Relaxed structures from a DFT study of these cases:
- Mo(CO)6 adsorbed on a full inhibitor layer of butyl(dimethylamino)dimethylsilane (bound by SiMe2(nBu)(NMe2) + H* → SiC6H15* + C2H7N; 2.1 per nm²) on amorphous SiO2 with 4.1 OH per nm²
- the reaction Mo(CO)6 → Mo(CO)5* + CO at a full inhibitor layer of butyl(dimethylamino)dimethylsilane (bound by SiMe2(nBu)(NMe2) + H* → SiC6H15* + C2H7N; 2.1 per nm²) on amorphous SiO2 with 4.1 OH per nm²
- Mo(CO)6 adsorbed on a full inhibitor layer of butyl(dimethylamino)dimethylsilane (bound by SiMe2(nBu)(NMe2) + H* → SiC6H15* + C2H7N; 2.1 per nm²), less one molecule per cell, on amorphous SiO2 with 4.1 OH per nm²
- the reaction Mo(CO)6 → Mo(CO)5* + CO at a full inhibitor layer of butyl(dimethylamino)dimethylsilane (bound by SiMe2(nBu)(NMe2) + H* → SiC6H15* + C2H7N; 2.1 per nm²), less one molecule per cell, on amorphous SiO2 with 4.1 OH per nm²

They can include metastable forms and reference structures, such as a clean host or a free molecule. Learned potentials proposed many of the starting structures, and made any amorphous part.

A slab (C17H40MoO65Si31), relaxed in r2SCAN+rVV10 with the first 34 atoms held:
154
Lattice="12.0481 0 0 -0.1842 12.0409 0 0 0 30" pbc="T T F"
H 6.495 8.504 6
H 1.397 2.37 6.221
H 5.891 4.253 6.189
H 11.44 11.547 6.235
O 0.269 11.591 6.618
O 0.771 2.226 6.933
O 8.161 3.645 7.092
H 10.633 4.226 7.212
Si 6.606 3.958 7.436
Si 6.571 8.685 7.449
Si 0.771 0.764 7.654
O 7.192 10.182 7.744
H 2.94 4.14 7.884
Si 9.444 3.98 8.027
O 5.941 2.668 8.148
O 7.549 7.546 8.092
O 5.076 8.57 8.086
O 2.237 0.405 8.21
O 6.488 5.182 8.481
O 9.145 0.083 8.704
O 11.695 0.874 8.784
O 9.067 5.368 8.81
O 3.884 10.753 8.875
O 9.703 2.679 8.951
Si 7.654 6.183 8.968
Si 7.948 10.878 9.001
Si 3.326 0.06 9.346
Si 10.2 1.178 9.301
Si 4.285 9.267 9.312
O 8.806 9.659 9.647
O 2.968 8.441 9.835
O 6.863 11.426 10.101
O 5.329 9.28 10.562
O 2.308 11.819 10.685
Si 3.026 4.301 9.327
O 3.033 5.894 9.467
O 4.472 1.162 9.66
Si 5.363 2.511 9.66
O 4.389 3.743 9.994
O 1.808 3.591 10.128
O 7.331 6.443 10.532
Si 2.85 7.024 10.577
O 6.559 2.614 10.762
O 10.348 1.098 10.902
Si 9.179 9.478 11.224
O 1.397 6.789 11.261
O 11.734 3.297 11.516
O 10.646 10.044 11.514
Si 1.308 3.325 11.646
O 4.124 7.041 11.595
O 9.01 7.966 11.74
Si 7.086 11.491 11.71
O 9.049 3.172 11.835
Si 10.484 2.363 11.899
Si 4.965 8.408 11.924
O 7.979 0.854 12.028
Si 7.591 2.415 11.989
Si 7.667 7.081 11.978
Si 1.997 0.29 12.133
O 8.136 10.341 12.113
O 1.942 1.924 12.194
O 0.309 11.821 12.348
O 6.408 7.974 12.507
O 1.718 4.583 12.609
Si 1.172 6.123 12.731
O 5.843 11.366 12.73
Si 11.402 10.623 12.818
O 3.986 9.283 12.86
O 7.969 5.984 13.105
O 11.716 6.098 13.341
O 2.729 11.627 13.266
O 10.778 1.866 13.4
O 0.198 9.369 13.372
O 7.027 2.773 13.456
H 9.257 3.862 13.598
O 1.932 7.201 13.695
H 3.721 2.639 13.906
O 10.35 11.306 13.88
Si 3.353 10.291 13.965
H 7.884 10.209 14.346
Si 1.128 8.472 14.361
Si 5.927 11.329 14.392
Si 10.257 0.767 14.456
O 9.221 4.173 14.512
Si 8.56 5.659 14.585
H 3.84 4.22 14.681
O 8.725 1.09 14.787
O 6.202 0.787 14.949
Si 7.323 1.939 14.854
C 3.679 3.154 14.867
Si 11.345 6.418 14.922
H 4.604 6.611 14.908
O 2.26 9.501 14.872
O 7.107 10.353 14.895
O 4.531 10.751 14.946
H 1.525 3.322 14.993
O 9.753 6.684 14.98
H 5.589 8.086 14.994
O 0.097 7.776 15.395
H 4.507 2.788 15.476
C 2.357 2.923 15.586
C 5.093 7.314 15.587
H 2.183 1.843 15.697
O 7.423 5.653 15.715
O 11.163 0.939 15.823
O 11.834 5.194 15.831
O 9.625 9.247 15.897
H 11.552 1.81 15.97
H 7.323 3.814 16.068
O 7.178 2.859 16.15
H 4.319 7.809 16.18
C 10.01 10.129 16.519
Si 6.335 6.491 16.696
H 2.615 4.625 16.867
C 2.352 3.564 16.97
H 5.158 4.407 17.101
H 7.531 8.613 17.071
H 9.751 3.446 17.351
H 0.591 2.42 17.496
Si 11.841 4.801 17.453
H 3.16 3.117 17.559
C 1.016 3.41 17.709
H 9.426 5.14 17.713
C 7.26 7.756 17.69
Mo 10.537 11.654 17.742
C 8.73 0.082 17.798
C 5.552 5.185 17.765
O 1.527 10.663 17.821
C 0.453 11.053 17.757
O 7.602 0.252 17.886
C 10.11 4.312 17.916
H 1.342 6.621 18.121
H 8.171 7.354 18.14
H 11.714 7.148 18.235
H 7.427 4.262 18.344
H 4.673 5.619 18.26
C 0.337 6.302 18.407
H 6.626 8.122 18.503
H 5.65 2.577 18.658
H 1.18 3.386 18.794
C 6.476 4.544 18.806
H 10.029 4.076 18.98
C 11.066 1.051 19.162
C 10.211 10.424 19.22
C 5.886 3.295 19.45
H 0.342 6.098 19.481
H 6.726 5.278 19.582
H 4.938 3.548 19.939
O 11.198 1.772 20.042
H 7.781 2.387 19.966
O 10.017 9.676 20.076
C 6.839 2.657 20.451
H 6.42 1.749 20.886
H 7.073 3.344 21.268
